Relaxed crystal structures

Bi3VO7 (P-1), relaxed in r2SCAN+rVV10:
{"group": "P-1", "cell": {"a": 5.603, "b": 8.437, "c": 14.144, "alpha": 81.02, "beta": 87.41, "gamma": 88.54}, "sites": [["Bi", "2i", 0.1899, 0.0072, 0.3933], ["Bi", "2i", 0.203, 0.2392, 0.1307], ["Bi", "2i", 0.2476, 0.6063, 0.3111], ["Bi", "2i", 0.2527, 0.8575, 0.0446], ["Bi", "2i", 0.2904, 0.7306, 0.659], ["Bi", "2i", 0.3203, 0.0725, 0.7882], ["V", "2i", 0.2547, 0.4612, 0.8672], ["V", "2i", 0.2593, 0.3151, 0.5455], ["O", "2i", 0.0079, 0.0468, 0.0862], ["O", "2i", -0.0005, 0.8394, 0.7356], ["O", "2i", 0.0095, 0.2373, 0.6154], ["O", "2i", 0.062, 0.4333, 0.7799], ["O", "2i", 0.147, 0.6172, 0.9216], ["O", "2i", 0.1817, 0.9299, 0.5581], ["O", "2i", 0.2447, 0.5117, 0.5361], ["O", "2i", 0.293, 0.2565, 0.432], ["O", "2i", 0.2915, 0.2847, 0.943], ["O", "2i", 0.3175, 0.8158, 0.2143], ["O", "2i", 0.4785, 0.4835, 0.1918], ["O", "2i", 0.5018, 0.1221, 0.2658], ["O", "2i", 0.5076, 0.7573, 0.3848], ["O", "2i", 0.495, 0.9604, 0.9154]]}

Bi3TaO7 (P-1), relaxed in r2SCAN+rVV10:
{"group": "P-1", "cell": {"a": 5.363, "b": 8.917, "c": 14, "alpha": 84.48, "beta": 88.51, "gamma": 89.75}, "sites": [["Bi", "2i", 0.2127, 0.0134, 0.4004], ["Bi", "2i", 0.2869, 0.2156, 0.1497], ["Bi", "2i", 0.2532, 0.5841, 0.2798], ["Bi", "2i", 0.2357, 0.8634, 0.0325], ["Bi", "2i", 0.278, 0.7357, 0.6544], ["Bi", "2i", 0.262, 0.0934, 0.789], ["Ta", "2i", 0.2616, 0.4664, 0.9311], ["Ta", "2i", 0.2303, 0.3842, 0.528], ["O", "2i", 0.0297, 0.0616, 0.0904], ["O", "2i", -0.0634, 0.8097, 0.7173], ["O", "2i", 0.0693, 0.282, 0.6318], ["O", "2i", 0.1484, 0.2787, 0.8971], ["O", "2i", -0.0376, 0.5874, 0.9257], ["O", "2i", 0.1626, 0.9238, 0.559], ["O", "2i", 0.0392, 0.5774, 0.5646], ["O", "2i", 0.3503, 0.2168, 0.4641], ["O", "2i", 0.542, 0.3647, 1.0075], ["O", "2i", 0.3766, 0.7956, 0.2345], ["O", "2i", 0.5741, 0.4782, 0.1887], ["O", "2i", 0.5338, 0.0933, 0.2716], ["O", "2i", 0.4565, 0.5465, 0.4133], ["O", "2i", 0.4564, 0.9887, 0.91]]}

Bi3VO7 (P-1), relaxed in r2SCAN+rVV10:
{"group": "P-1", "cell": {"a": 5.498, "b": 8.764, "c": 14.025, "alpha": 83.07, "beta": 91.03, "gamma": 87.94}, "sites": [["Bi", "2i", 0.225, -0.0047, 0.4067], ["Bi", "2i", 0.2355, 0.244, 0.1409], ["Bi", "2i", 0.2663, 0.6119, 0.2975], ["Bi", "2i", 0.2583, 0.8652, 0.0385], ["Bi", "2i", 0.2549, 0.7182, 0.653], ["Bi", "2i", 0.2724, 0.0593, 0.7807], ["V", "2i", 0.2526, 0.4546, 0.8813], ["V", "2i", 0.2173, 0.314, 0.5328], ["O", "2i", 0.0409, 0.062, 0.0832], ["O", "2i", -0.0394, 0.8085, 0.726], ["O", "2i", -0.0014, 0.2354, 0.6133], ["O", "2i", 0.0464, 0.3595, 0.8189], ["O", "2i", 0.1155, 0.6169, 0.9165], ["O", "2i", 0.1271, 0.9083, 0.5572], ["O", "2i", -0.0879, 0.5917, 0.5684], ["O", "2i", 0.4013, 0.168, 0.495], ["O", "2i", 0.3675, 0.325, -0.0281], ["O", "2i", 0.3871, 0.8254, 0.235], ["O", "2i", 0.5128, 0.4865, 0.1945], ["O", "2i", 0.5339, 0.1246, 0.272], ["O", "2i", 0.5967, 0.581, 0.406], ["O", "2i", 0.4532, 0.9756, 0.914]]}

NbSb3O7 (P-1), relaxed in r2SCAN+rVV10:
{"group": "P-1", "cell": {"a": 5.741, "b": 8.772, "c": 14.107, "alpha": 85.01, "beta": 84.06, "gamma": 93.41}, "sites": [["Sb", "2i", 0.2051, 0.0107, 0.405], ["Sb", "2i", 0.2067, 0.2352, 0.1402], ["Sb", "2i", 0.2008, 0.6206, 0.2894], ["Sb", "2i", 0.2655, 0.8827, 0.0468], ["Sb", "2i", 0.2107, 0.7774, 0.6693], ["Sb", "2i", 0.3443, 0.1165, 0.783], ["Nb", "2i", 0.1702, 0.4947, 0.8974], ["Nb", "2i", 0.3393, 0.3511, 0.543], ["O", "2i", 0.0758, 0.0497, 0.0873], ["O", "2i", -0.0965, 0.8594, 0.7166], ["O", "2i", 0.0428, 0.2975, 0.6192], ["O", "2i", 0.0337, 0.3722, 0.8164], ["O", "2i", 0.1197, 0.6939, 0.8227], ["O", "2i", 0.1339, 0.9443, 0.5611], ["O", "2i", 0.3074, 0.556, 0.5041], ["O", "2i", 0.3306, 0.2167, 0.4464], ["O", "2i", 0.0915, 0.3791, 1.0212], ["O", "2i", 0.3121, 0.8191, 0.2085], ["O", "2i", 0.5245, 0.5256, 0.1263], ["O", "2i", 0.5799, 0.0708, 0.2794], ["O", "2i", 0.5064, 0.7214, 0.3491], ["O", "2i", 0.4248, 1.0218, 0.9207]]}

VSb3O7 (P-1), relaxed in r2SCAN+rVV10:
{"group": "P-1", "cell": {"a": 5.799, "b": 8.627, "c": 13.835, "alpha": 82.28, "beta": 86.09, "gamma": 90.05}, "sites": [["Sb", "2i", 0.2005, 0.0233, 0.3993], ["Sb", "2i", 0.195, 0.2552, 0.1275], ["Sb", "2i", 0.266, 0.6238, 0.3072], ["Sb", "2i", 0.2733, 0.8823, 0.0534], ["Sb", "2i", 0.2355, 0.7627, 0.6671], ["Sb", "2i", 0.3316, 0.0986, 0.7799], ["V", "2i", 0.1916, 0.4605, 0.8638], ["V", "2i", 0.2425, 0.3158, 0.5513], ["O", "2i", 0.0828, 0.06, 0.0846], ["O", "2i", -0.062, 0.8393, 0.7256], ["O", "2i", -0.0116, 0.2469, 0.6189], ["O", "2i", -0.0304, 0.3936, 0.806], ["O", "2i", 0.1286, 0.6606, 0.8702], ["O", "2i", 0.1403, 0.9335, 0.5617], ["O", "2i", 0.2415, 0.5045, 0.5306], ["O", "2i", 0.2903, 0.232, 0.4417], ["O", "2i", 0.2079, 0.3506, 0.9741], ["O", "2i", 0.3349, 0.8289, 0.2172], ["O", "2i", 0.5584, 0.5506, 0.2032], ["O", "2i", 0.5702, 0.096, 0.2715], ["O", "2i", 0.5417, 0.7446, 0.369], ["O", "2i", 0.4273, 1.0104, 0.9184]]}

Bi3NbO7 (P-1), relaxed in r2SCAN+rVV10:
{"group": "P-1", "cell": {"a": 5.565, "b": 8.62, "c": 14.586, "alpha": 80.71, "beta": 85.99, "gamma": 91.36}, "sites": [["Bi", "2i", 0.1725, -0.0062, 0.3923], ["Bi", "2i", 0.2062, 0.2178, 0.1368], ["Bi", "2i", 0.1959, 0.6101, 0.3017], ["Bi", "2i", 0.2442, 0.8596, 0.0395], ["Bi", "2i", 0.2895, 0.7483, 0.6606], ["Bi", "2i", 0.3264, 0.0761, 0.7877], ["Nb", "2i", 0.2946, 0.4673, 0.8698], ["Nb", "2i", 0.3333, 0.3351, 0.5372], ["O", "2i", 0.0019, 0.0359, 0.0847], ["O", "2i", 0.0138, 0.8806, 0.7338], ["O", "2i", 0.0461, 0.2511, 0.6069], ["O", "2i", 0.126, 0.3877, 0.781], ["O", "2i", 0.1397, 0.6411, 0.9013], ["O", "2i", 0.1865, 0.9269, 0.556], ["O", "2i", 0.3017, 0.5493, 0.5339], ["O", "2i", 0.3326, 0.2464, 0.4255], ["O", "2i", 0.3267, 0.3046, 0.9658], ["O", "2i", 0.3014, 0.8081, 0.2071], ["O", "2i", 0.4023, 0.4729, 0.189], ["O", "2i", 0.491, 0.1068, 0.2692], ["O", "2i", 0.4699, 0.7565, 0.3735], ["O", "2i", 0.4916, 0.9716, 0.9154]]}

Bi3TaO7 (P-1), relaxed in r2SCAN+rVV10:
{"group": "P-1", "cell": {"a": 5.558, "b": 8.633, "c": 14.596, "alpha": 80.67, "beta": 85.75, "gamma": 91.7}, "sites": [["Bi", "2i", 0.1696, -0.0079, 0.3921], ["Bi", "2i", 0.2048, 0.2182, 0.1359], ["Bi", "2i", 0.1907, 0.6109, 0.3023], ["Bi", "2i", 0.2417, 0.8604, 0.0392], ["Bi", "2i", 0.2885, 0.7501, 0.661], ["Bi", "2i", 0.3307, 0.0762, 0.7877], ["Ta", "2i", 0.2957, 0.4675, 0.8693], ["Ta", "2i", 0.3437, 0.3362, 0.5356], ["O", "2i", -0.0009, 0.0357, 0.0843], ["O", "2i", 0.0164, 0.8831, 0.7341], ["O", "2i", 0.0507, 0.2562, 0.6048], ["O", "2i", 0.1328, 0.3894, 0.779], ["O", "2i", 0.1426, 0.6422, 0.9001], ["O", "2i", 0.1884, 0.9273, 0.5558], ["O", "2i", 0.3083, 0.5528, 0.5333], ["O", "2i", 0.3327, 0.2433, 0.4262], ["O", "2i", 0.3189, 0.3035, 0.9658], ["O", "2i", 0.2935, 0.8098, 0.208], ["O", "2i", 0.3965, 0.475, 0.1867], ["O", "2i", 0.4885, 0.1063, 0.2695], ["O", "2i", 0.4682, 0.7584, 0.373], ["O", "2i", 0.4943, 0.9708, 0.9154]]}

TaSb3O7 (P-1), relaxed in r2SCAN+rVV10:
{"group": "P-1", "cell": {"a": 5.368, "b": 8.856, "c": 13.539, "alpha": 85.92, "beta": 89.65, "gamma": 88.49}, "sites": [["Sb", "2i", 0.2073, 0.0211, 0.4015], ["Sb", "2i", 0.2486, 0.2344, 0.1518], ["Sb", "2i", 0.2984, 0.5921, 0.2756], ["Sb", "2i", 0.2515, 0.8843, 0.0306], ["Sb", "2i", 0.2868, 0.7528, 0.6549], ["Sb", "2i", 0.2581, 0.0995, 0.784], ["Ta", "2i", 0.2656, 0.4576, 0.9306], ["Ta", "2i", 0.2221, 0.3838, 0.5302], ["O", "2i", 0.0651, 0.0814, 0.0762], ["O", "2i", -0.0434, 0.8109, 0.7233], ["O", "2i", 0.077, 0.2784, 0.6315], ["O", "2i", 0.1532, 0.2756, 0.8922], ["O", "2i", -0.0389, 0.5939, 0.9244], ["O", "2i", 0.1424, 0.9122, 0.5563], ["O", "2i", 0.0508, 0.581, 0.5663], ["O", "2i", 0.3475, 0.2069, 0.4593], ["O", "2i", 0.5375, 0.362, 0.0104], ["O", "2i", 0.4254, 0.7923, 0.2425], ["O", "2i", 0.5781, 0.4954, 0.1927], ["O", "2i", 0.5448, 0.0763, 0.2809], ["O", "2i", 0.4573, 0.5541, 0.4099], ["O", "2i", 0.4229, 0.9987, 0.9121]]}

TaSb3O7 (P1), relaxed in r2SCAN+rVV10:
{"group": "P1", "cell": {"a": 5.34, "b": 8.875, "c": 13.641, "alpha": 86.46, "beta": 89.83, "gamma": 88.8}, "sites": [["Sb", "1a", 0.2273, 0.0291, 0.4045], ["Sb", "1a", 0.7931, 0.9957, 0.5992], ["Sb", "1a", 0.2532, 0.2415, 0.168], ["Sb", "1a", 0.7452, 0.7662, 0.8696], ["Sb", "1a", 0.2883, 0.5911, 0.2957], ["Sb", "1a", 0.6946, 0.4079, 0.7425], ["Sb", "1a", 0.2466, 0.8903, 0.0491], ["Sb", "1a", 0.7467, 0.1209, 0.9902], ["Sb", "1a", 0.2814, 0.7561, 0.6786], ["Sb", "1a", 0.718, 0.255, 0.3649], ["Sb", "1a", 0.2565, 0.0943, 0.8041], ["Sb", "1a", 0.7391, 0.8947, 0.2329], ["Ta", "1a", 0.2543, 0.4581, 0.9485], ["Ta", "1a", 0.7243, 0.5415, 0.089], ["Ta", "1a", 0.2184, 0.3823, 0.5474], ["Ta", "1a", 0.7789, 0.6194, 0.4852], ["O", "1a", 0.0705, 0.085, 0.0959], ["O", "1a", 0.9347, 0.9235, 0.9451], ["O", "1a", 0.9683, 0.7795, 0.7564], ["O", "1a", 0.0469, 0.1786, 0.2977], ["O", "1a", 0.0703, 0.2713, 0.6438], ["O", "1a", 0.9357, 0.7111, 0.3817], ["O", "1a", 0.1414, 0.2763, 0.9094], ["O", "1a", 0.8351, 0.7274, 0.1268], ["O", "1a", 0.9468, 0.5854, 0.9502], ["O", "1a", 0.0245, 0.3997, 0.0985], ["O", "1a", 0.1437, 0.9237, 0.5891], ["O", "1a", 0.8642, 0.0989, 0.4643], ["O", "1a", 0.0461, 0.5778, 0.582], ["O", "1a", 0.9444, 0.4146, 0.4498], ["O", "1a", 0.3593, 0.2136, 0.4707], ["O", "1a", 0.6676, 0.8017, 0.5457], ["O", "1a", 0.5166, 0.3566, 0.0339], ["O", "1a", 0.4471, 0.6309, 1.0128], ["O", "1a", 0.4169, 0.792, 0.2626], ["O", "1a", 0.5683, 0.2085, 0.777], ["O", "1a", 0.5758, 0.4988, 0.2122], ["O", "1a", 0.4179, 0.5064, 0.8278], ["O", "1a", 0.5396, 0.0695, 0.3096], ["O", "1a", 0.458, 0.9128, 0.7536], ["O", "1a", 0.4564, 0.5534, 0.4273], ["O", "1a", 0.5363, 0.4436, 0.6089], ["O", "1a", 0.4193, 1.0082, 0.9352], ["O", "1a", 0.5773, 0.0077, 0.1104]]}

VSb3O7 (P-1), relaxed in PBEsol:
{"group": "P-1", "cell": {"a": 5.8, "b": 8.607, "c": 13.765, "alpha": 82.48, "beta": 85.72, "gamma": 88.34}, "sites": [["Sb", "2i", 0.1822, 0.0273, 0.3919], ["Sb", "2i", 0.1796, 0.2549, 0.1241], ["Sb", "2i", 0.2656, 0.6236, 0.3067], ["Sb", "2i", 0.2705, 0.8814, 0.0501], ["Sb", "2i", 0.2759, 0.7541, 0.6566], ["Sb", "2i", 0.3419, 0.0918, 0.7803], ["V", "2i", 0.1975, 0.4522, 0.8654], ["V", "2i", 0.2499, 0.3101, 0.5521], ["O", "2i", 0.0609, 0.0587, 0.0845], ["O", "2i", -0.0267, 0.82, 0.7277], ["O", "2i", 0.0034, 0.2405, 0.6221], ["O", "2i", -0.0401, 0.4005, 0.8121], ["O", "2i", 0.1288, 0.6386, 0.9005], ["O", "2i", 0.1533, 0.9248, 0.5556], ["O", "2i", 0.2396, 0.5003, 0.5336], ["O", "2i", 0.2975, 0.2287, 0.4399], ["O", "2i", 0.2625, 0.3165, 0.9614], ["O", "2i", 0.3316, 0.8257, 0.2144], ["O", "2i", 0.5724, 0.5318, 0.2182], ["O", "2i", 0.5451, 0.1018, 0.2751], ["O", "2i", 0.5267, 0.7512, 0.3718], ["O", "2i", 0.4495, 0.9938, 0.9155]]}
